Relaxed structures from a DFT study of these cases:
- methylsilane adsorbed on bare Si0.5Ge0.5(100), with buckled dimers (p(2×2))
- the reaction SiH3Me → SiH2Me* + H* (SiH3Me = methylsilane) on bare Si0.5Ge0.5(100), with buckled dimers (p(2×2))

They can include metastable forms and reference structures, such as a clean host or a free molecule. Learned potentials proposed many of the starting structures, and made any amorphous part.

A slab (CGe28H22Si29), relaxed in r2SCAN+rVV10 with the first 32 atoms held:
80
Lattice="11.0667 0 0 0 11.0667 0 0 0 27.5" pbc="T T F"
H 3.598 0.842 6.015
H 9.121 0.841 6.006
H 4.704 1.916 6.021
H 10.257 1.954 6.036
H 0.807 3.582 6.037
H 6.372 3.599 6.017
H 1.93 4.685 6.029
H 7.483 4.721 6.046
H 9.133 6.326 6.044
H 3.584 6.371 6
H 4.724 7.488 6.036
H 10.237 7.505 6.044
H 0.831 9.102 6.049
H 6.342 9.119 6.042
H 1.928 10.234 6.017
H 7.467 10.225 6.018
Ge 2.767 0 6.959
Ge 8.3 0 6.959
Si 0 2.767 6.959
Ge 5.533 2.767 6.959
Ge 2.767 5.533 6.959
Si 8.3 5.533 6.959
Si 0 8.3 6.959
Si 5.533 8.3 6.959
Si 1.383 1.383 8.343
Ge 6.917 1.383 8.343
Si 4.15 4.15 8.343
Ge 9.683 4.15 8.343
Si 1.383 6.917 8.343
Si 6.917 6.917 8.343
Ge 4.15 9.683 8.343
Ge 9.683 9.683 8.343
Si 2.71 2.827 9.673
Si 0.041 5.521 9.699
Ge 5.544 5.518 9.723
Ge 2.771 8.255 9.739
Si 8.244 8.324 9.688
Si 5.543 11.062 9.716
Ge 0.007 0.032 9.764
Ge 8.349 2.717 9.789
Ge 4.095 1.399 10.979
Ge 9.643 6.908 10.972
Si 1.412 9.673 11.045
Si 1.348 4.143 11.137
Si 6.95 4.139 11.057
Si 9.733 1.381 11.242
Ge 4.186 6.905 11.227
Ge 6.895 9.692 11.176
Si 2.762 11.052 12.346
Ge 5.527 2.779 12.403
Si 8.272 5.542 12.356
Ge 11.035 8.32 12.377
Si 0.042 2.762 12.583
Ge 2.715 5.505 12.614
Si 5.539 8.321 12.636
Ge 8.349 11.057 12.661
Si 1.512 1.327 13.821
Si 4.048 9.738 13.848
Ge 9.607 4.2 13.873
Si 7.031 6.913 13.851
Ge 6.972 1.532 14.028
Ge 4.059 4.01 14.032
Ge 1.446 7.099 14
Si 9.685 9.516 13.96
Si 4.843 0.706 14.636
Si 6.171 4.884 14.631
Si 10.392 6.306 14.642
Si 0.624 10.438 14.781
Ge 3.114 2.204 15.503
Ge 7.863 3.357 15.516
Ge 8.685 7.835 15.467
Ge 2.422 8.853 15.519
H 10.562 2.108 16.2
H 8.333 0.002 16.52
H 0.318 10.902 16.451
Si 10.525 0.957 17.123
C 8.853 0.238 17.451
H 8.249 0.967 17.998
H 8.929 10.391 18.043
H 0.248 1.218 18.349

A slab (CGe28H22Si29), relaxed in r2SCAN+rVV10 with the first 32 atoms held:
80
Lattice="11.0667 0 0 0 11.0667 0 0 0 27.5" pbc="T T F"
H 3.598 0.842 6.015
H 9.121 0.841 6.006
H 4.704 1.916 6.021
H 10.257 1.954 6.036
H 0.807 3.582 6.037
H 6.372 3.599 6.017
H 1.93 4.685 6.029
H 7.483 4.721 6.046
H 9.133 6.326 6.044
H 3.584 6.371 6
H 4.724 7.488 6.036
H 10.237 7.505 6.044
H 0.831 9.102 6.049
H 6.342 9.119 6.042
H 1.928 10.234 6.017
H 7.467 10.225 6.018
Ge 2.767 0 6.959
Ge 8.3 0 6.959
Si 0 2.767 6.959
Ge 5.533 2.767 6.959
Ge 2.767 5.533 6.959
Si 8.3 5.533 6.959
Si 0 8.3 6.959
Si 5.533 8.3 6.959
Si 1.383 1.383 8.343
Ge 6.917 1.383 8.343
Si 4.15 4.15 8.343
Ge 9.683 4.15 8.343
Si 1.383 6.917 8.343
Si 6.917 6.917 8.343
Ge 4.15 9.683 8.343
Ge 9.683 9.683 8.343
Si 2.711 2.826 9.672
Si 0.042 5.524 9.703
Ge 5.541 5.517 9.721
Ge 2.769 8.257 9.744
Si 8.242 8.323 9.683
Si 5.541 11.06 9.718
Ge 0.008 0.038 9.759
Ge 8.348 2.718 9.791
Ge 4.103 1.41 10.982
Ge 9.651 6.928 10.971
Si 1.422 9.699 11.045
Si 1.35 4.138 11.138
Si 6.957 4.15 11.057
Si 9.733 1.375 11.242
Ge 4.178 6.891 11.231
Ge 6.889 9.677 11.175
Si 8.285 5.551 12.346
Ge 5.55 2.772 12.403
Ge 0.007 8.334 12.368
Si 2.781 11.061 12.364
Si 0.04 2.761 12.583
Ge 2.723 5.48 12.631
Si 5.546 8.285 12.639
Ge 8.358 11.03 12.649
Si 1.492 1.327 13.849
Ge 9.573 4.191 13.842
Si 4.045 9.691 13.847
Si 7.035 6.876 13.866
Ge 6.981 1.493 14.015
Ge 4.079 3.977 14.046
Ge 1.382 7.074 13.952
Si 9.65 9.482 13.985
Si 4.876 0.636 14.644
Si 6.205 4.827 14.638
Si 0.649 10.347 14.594
Si 10.404 6.207 14.846
H 1.267 4.137 15.381
Ge 3.161 2.143 15.512
Ge 7.897 3.286 15.518
Ge 8.643 7.83 15.53
Ge 2.365 8.839 15.461
H 10.8 5.67 16.465
Si 0.837 4.559 16.722
H 2.567 6.239 17.198
H 0.048 3.512 17.407
C 2.135 5.396 17.741
H 2.927 4.678 17.962
H 1.724 5.763 18.682

A slab (CGe28H22Si29), relaxed in r2SCAN+rVV10 with the first 32 atoms held:
80
Lattice="11.0667 0 0 0 11.0667 0 0 0 27.5" pbc="T T F"
H 3.598 0.842 6.015
H 9.121 0.841 6.006
H 4.704 1.916 6.021
H 10.257 1.954 6.036
H 0.807 3.582 6.037
H 6.372 3.599 6.017
H 1.93 4.685 6.029
H 7.483 4.721 6.046
H 9.133 6.326 6.044
H 3.584 6.371 6
H 4.724 7.488 6.036
H 10.237 7.505 6.044
H 0.831 9.102 6.049
H 6.342 9.119 6.042
H 1.928 10.234 6.017
H 7.467 10.225 6.018
Ge 2.767 0 6.959
Ge 8.3 0 6.959
Si 0 2.767 6.959
Ge 5.533 2.767 6.959
Ge 2.767 5.533 6.959
Si 8.3 5.533 6.959
Si 0 8.3 6.959
Si 5.533 8.3 6.959
Si 1.383 1.383 8.343
Ge 6.917 1.383 8.343
Si 4.15 4.15 8.343
Ge 9.683 4.15 8.343
Si 1.383 6.917 8.343
Si 6.917 6.917 8.343
Ge 4.15 9.683 8.343
Ge 9.683 9.683 8.343
Si 2.711 2.826 9.675
Si 0.04 5.518 9.699
Ge 5.543 5.52 9.723
Ge 2.771 8.256 9.738
Si 8.245 8.322 9.69
Si 5.544 11.062 9.715
Ge 0.006 0.032 9.764
Ge 8.348 2.72 9.789
Ge 4.095 1.396 10.981
Ge 9.64 6.899 10.974
Si 1.409 9.67 11.044
Si 1.349 4.145 11.139
Si 6.947 4.139 11.058
Si 9.733 1.385 11.241
Ge 4.185 6.908 11.228
Ge 6.895 9.693 11.177
Si 2.763 11.046 12.345
Ge 5.529 2.776 12.401
Si 8.264 5.541 12.365
Ge 11.033 8.31 12.369
Si 0.043 2.764 12.587
Ge 2.713 5.512 12.616
Si 5.536 8.325 12.64
Ge 8.351 11.06 12.659
Si 1.52 1.324 13.817
Ge 9.605 4.206 13.882
Si 7.033 6.928 13.86
Si 9.699 9.516 13.941
Si 4.042 9.739 13.855
Ge 6.972 1.533 14.029
Ge 4.067 4.018 14.021
Ge 1.444 7.107 14.007
Si 4.846 0.707 14.636
Si 6.165 4.909 14.646
Si 10.388 6.317 14.648
Si 0.627 10.441 14.8
H 9.899 1.566 15.341
Ge 3.127 2.213 15.492
Ge 7.849 3.362 15.521
Ge 8.69 7.86 15.471
Ge 2.423 8.854 15.54
H 0.206 10.953 16.41
Si 10.134 0.969 16.664
H 9.004 0.127 17.114
H 0.636 2.657 17.505
C 10.863 2.105 17.93
H 10.096 2.816 18.245
H 0.145 1.555 18.804

A slab (CGe28H22Si29), relaxed in r2SCAN+rVV10 with the first 32 atoms held:
80
Lattice="11.0667 0 0 0 11.0667 0 0 0 27.5" pbc="T T F"
H 3.598 0.842 6.015
H 9.121 0.841 6.006
H 4.704 1.916 6.021
H 10.257 1.954 6.036
H 0.807 3.582 6.037
H 6.372 3.599 6.017
H 1.93 4.685 6.029
H 7.483 4.721 6.046
H 9.133 6.326 6.044
H 3.584 6.371 6
H 4.724 7.488 6.036
H 10.237 7.505 6.044
H 0.831 9.102 6.049
H 6.342 9.119 6.042
H 1.928 10.234 6.017
H 7.467 10.225 6.018
Ge 2.767 0 6.959
Ge 8.3 0 6.959
Si 0 2.767 6.959
Ge 5.533 2.767 6.959
Ge 2.767 5.533 6.959
Si 8.3 5.533 6.959
Si 0 8.3 6.959
Si 5.533 8.3 6.959
Si 1.383 1.383 8.343
Ge 6.917 1.383 8.343
Si 4.15 4.15 8.343
Ge 9.683 4.15 8.343
Si 1.383 6.917 8.343
Si 6.917 6.917 8.343
Ge 4.15 9.683 8.343
Ge 9.683 9.683 8.343
Si 2.712 2.826 9.673
Si 0.045 5.525 9.701
Ge 5.544 5.518 9.723
Ge 2.771 8.256 9.742
Si 8.241 8.324 9.687
Si 5.539 11.057 9.714
Ge 0.007 0.032 9.764
Ge 8.349 2.718 9.786
Ge 4.093 1.392 10.978
Ge 9.639 6.907 10.971
Si 1.412 9.677 11.05
Si 6.946 4.132 11.053
Si 1.358 4.152 11.138
Si 9.735 1.384 11.238
Ge 4.186 6.905 11.23
Ge 6.888 9.686 11.176
Si 8.27 5.54 12.346
Ge 5.516 2.769 12.386
Ge 11.039 8.324 12.385
Si 2.757 11.052 12.362
Ge 8.332 0.001 12.645
Si 0.041 2.78 12.573
Ge 2.735 5.5 12.63
Si 5.542 8.308 12.648
Si 1.5 1.366 13.839
Si 7.05 6.89 13.84
Ge 9.602 4.199 13.869
Si 4.052 9.737 13.855
Ge 6.977 1.547 14.017
Ge 4.123 3.994 13.998
Ge 1.436 7.088 14.008
Si 9.64 9.536 13.976
Si 4.858 0.71 14.627
Si 0.635 10.406 14.593
Si 10.376 6.303 14.651
Si 6.177 4.931 14.818
Ge 3.147 2.218 15.505
Ge 8.664 7.837 15.466
Ge 2.358 8.913 15.471
Ge 7.928 3.296 15.565
H 5.047 7.672 16.238
H 5.888 5.406 16.489
H 2.82 5.564 16.497
Si 5.001 6.513 17.15
C 3.329 5.775 17.439
H 3.405 4.846 18.004
H 2.715 6.483 18.001
H 5.765 6.769 18.393

A slab (CGe28H22Si29), relaxed in r2SCAN+rVV10 with the first 32 atoms held:
80
Lattice="11.0667 0 0 0 11.0667 0 0 0 27.5" pbc="T T F"
H 3.598 0.842 6.015
H 9.121 0.841 6.006
H 4.704 1.916 6.021
H 10.257 1.954 6.036
H 0.807 3.582 6.037
H 6.372 3.599 6.017
H 1.93 4.685 6.029
H 7.483 4.721 6.046
H 9.133 6.326 6.044
H 3.584 6.371 6
H 4.724 7.488 6.036
H 10.237 7.505 6.044
H 0.831 9.102 6.049
H 6.342 9.119 6.042
H 1.928 10.234 6.017
H 7.467 10.225 6.018
Ge 2.767 0 6.959
Ge 8.3 0 6.959
Si 0 2.767 6.959
Ge 5.533 2.767 6.959
Ge 2.767 5.533 6.959
Si 8.3 5.533 6.959
Si 0 8.3 6.959
Si 5.533 8.3 6.959
Si 1.383 1.383 8.343
Ge 6.917 1.383 8.343
Si 4.15 4.15 8.343
Ge 9.683 4.15 8.343
Si 1.383 6.917 8.343
Si 6.917 6.917 8.343
Ge 4.15 9.683 8.343
Ge 9.683 9.683 8.343
Si 2.71 2.825 9.668
Si 0.044 5.522 9.702
Ge 5.546 5.526 9.718
Ge 2.769 8.256 9.745
Si 8.243 8.323 9.688
Si 5.541 11.061 9.718
Ge 0.004 0.029 9.763
Ge 8.348 2.718 9.791
Ge 4.106 1.418 10.978
Ge 9.653 6.922 10.975
Si 1.351 4.135 11.135
Si 6.963 4.164 11.051
Si 1.422 9.691 11.052
Si 9.726 1.366 11.242
Ge 4.185 6.899 11.23
Ge 6.888 9.679 11.178
Si 2.778 11.062 12.35
Ge 5.562 2.793 12.377
Si 8.297 5.551 12.362
Ge 0.001 8.318 12.393
Si 0.047 2.74 12.572
Ge 2.744 5.467 12.615
Si 5.537 8.304 12.651
Ge 8.336 11.04 12.664
Si 1.497 1.318 13.845
Si 4.022 9.73 13.834
Ge 9.599 4.144 13.867
Si 7.026 6.875 13.864
Ge 6.911 1.523 13.962
Ge 4.072 3.953 14.033
Ge 1.447 7.04 13.998
Si 9.65 9.496 13.995
Si 6.187 4.825 14.628
Si 0.66 10.34 14.598
Si 10.414 6.216 14.663
Si 4.871 0.607 14.842
H 6.823 9.667 15.284
Ge 7.864 3.275 15.506
Ge 8.711 7.756 15.473
Ge 2.388 8.841 15.469
Ge 3.087 2.203 15.565
H 5.281 0.06 16.433
Si 6.411 10.021 16.649
H 8.143 0.627 17.145
H 5.634 8.945 17.303
C 7.677 10.874 17.695
H 8.449 10.155 17.978
H 7.226 0.213 18.602

A slab (CGe28H22Si29), relaxed in r2SCAN+rVV10 with the first 32 atoms held:
80
Lattice="11.0667 0 0 0 11.0667 0 0 0 27.5" pbc="T T F"
H 3.598 0.842 6.015
H 9.121 0.841 6.006
H 4.704 1.916 6.021
H 10.257 1.954 6.036
H 0.807 3.582 6.037
H 6.372 3.599 6.017
H 1.93 4.685 6.029
H 7.483 4.721 6.046
H 9.133 6.326 6.044
H 3.584 6.371 6
H 4.724 7.488 6.036
H 10.237 7.505 6.044
H 0.831 9.102 6.049
H 6.342 9.119 6.042
H 1.928 10.234 6.017
H 7.467 10.225 6.018
Ge 2.767 0 6.959
Ge 8.3 0 6.959
Si 0 2.767 6.959
Ge 5.533 2.767 6.959
Ge 2.767 5.533 6.959
Si 8.3 5.533 6.959
Si 0 8.3 6.959
Si 5.533 8.3 6.959
Si 1.383 1.383 8.343
Ge 6.917 1.383 8.343
Si 4.15 4.15 8.343
Ge 9.683 4.15 8.343
Si 1.383 6.917 8.343
Si 6.917 6.917 8.343
Ge 4.15 9.683 8.343
Ge 9.683 9.683 8.343
Si 2.711 2.826 9.675
Si 0.041 5.517 9.698
Ge 5.542 5.52 9.723
Ge 2.771 8.256 9.738
Si 8.244 8.323 9.689
Si 5.543 11.063 9.716
Ge 0.006 0.032 9.764
Ge 8.349 2.719 9.788
Ge 4.096 1.399 10.984
Ge 9.643 6.9 10.97
Si 1.412 9.673 11.044
Si 1.348 4.144 11.139
Si 6.949 4.14 11.055
Si 9.732 1.383 11.241
Ge 4.184 6.907 11.228
Ge 6.895 9.693 11.176
Si 2.762 11.051 12.35
Ge 5.531 2.782 12.404
Si 8.267 5.541 12.358
Ge 11.036 8.311 12.364
Si 0.042 2.763 12.585
Ge 2.712 5.51 12.616
Si 5.534 8.326 12.637
Ge 8.349 11.058 12.66
Si 1.514 1.327 13.822
Si 7.029 6.922 13.85
Ge 9.602 4.2 13.876
Si 9.699 9.511 13.935
Si 4.04 9.736 13.857
Ge 6.967 1.53 14.03
Ge 4.061 4.015 14.027
Ge 1.44 7.105 14.002
Si 4.837 0.708 14.634
Si 6.162 4.903 14.643
Si 10.387 6.308 14.644
Si 0.623 10.44 14.801
H 9.716 1.38 15.305
Ge 3.118 2.212 15.502
Ge 7.851 3.362 15.519
Ge 8.687 7.848 15.454
Ge 2.42 8.85 15.538
H 0.228 10.972 16.404
Si 10.184 1.019 16.652
H 8.452 10.435 17.211
H 10.988 2.094 17.272
C 8.941 0.187 17.741
H 8.185 0.915 18.041
H 9.415 10.851 18.637

A slab (CGe28H22Si29), relaxed in r2SCAN+rVV10 with the first 32 atoms held:
80
Lattice="11.0667 0 0 0 11.0667 0 0 0 27.5" pbc="T T F"
H 3.598 0.842 6.015
H 9.121 0.841 6.005
H 4.704 1.916 6.021
H 10.257 1.954 6.036
H 0.807 3.582 6.037
H 6.372 3.599 6.016
H 1.93 4.685 6.029
H 7.483 4.721 6.046
H 9.133 6.326 6.044
H 3.584 6.371 6
H 4.724 7.488 6.036
H 10.237 7.505 6.044
H 0.831 9.102 6.049
H 6.342 9.119 6.042
H 1.928 10.234 6.016
H 7.467 10.225 6.018
Ge 2.767 0 6.959
Ge 8.3 0 6.959
Si 0 2.767 6.959
Ge 5.533 2.767 6.959
Ge 2.767 5.533 6.959
Si 8.3 5.533 6.959
Si 0 8.3 6.959
Si 5.533 8.3 6.959
Si 1.383 1.383 8.343
Ge 6.917 1.383 8.343
Si 4.15 4.15 8.343
Ge 9.683 4.15 8.343
Si 1.383 6.917 8.343
Si 6.917 6.917 8.343
Ge 4.15 9.683 8.343
Ge 9.683 9.683 8.343
Si 2.714 2.821 9.674
Si 0.044 5.523 9.703
Ge 5.537 5.527 9.722
Ge 2.774 8.255 9.744
Si 8.243 8.321 9.686
Si 5.541 11.053 9.713
Ge 0.01 0.03 9.766
Ge 8.345 2.726 9.785
Ge 4.099 1.388 10.976
Si 6.941 4.144 11.048
Ge 9.64 6.908 10.975
Si 1.365 4.153 11.139
Si 1.418 9.676 11.055
Si 9.73 1.389 11.231
Ge 4.181 6.907 11.244
Ge 6.885 9.677 11.175
Si 8.239 5.572 12.344
Ge 5.495 2.794 12.362
Ge 11.046 8.318 12.385
Si 2.765 11.053 12.367
Si 0.049 2.767 12.567
Ge 2.741 5.482 12.644
Ge 8.349 11.051 12.631
Si 5.548 8.308 12.664
Si 1.508 1.362 13.848
Ge 9.637 4.25 13.822
Ge 6.893 1.475 13.948
Si 7.031 6.883 13.88
Si 4.035 9.716 13.872
Ge 4.166 4.006 14.001
Ge 1.434 7.074 14.013
Si 9.665 9.536 13.974
Si 0.662 10.394 14.611
Si 4.777 0.7 14.664
Si 10.363 6.351 14.682
Si 6.015 5.115 15.083
Ge 7.764 3.406 15.196
Ge 3.122 2.268 15.511
Ge 8.648 7.879 15.478
Ge 2.368 8.869 15.5
H 5.707 5.503 16.493
H 9.455 0.541 16.596
H 10.713 1.792 16.558
C 9.863 1.406 17.127
Si 8.552 2.727 17.331
H 9.109 3.923 18.018
H 10.23 1.066 18.098
H 7.399 2.215 18.118
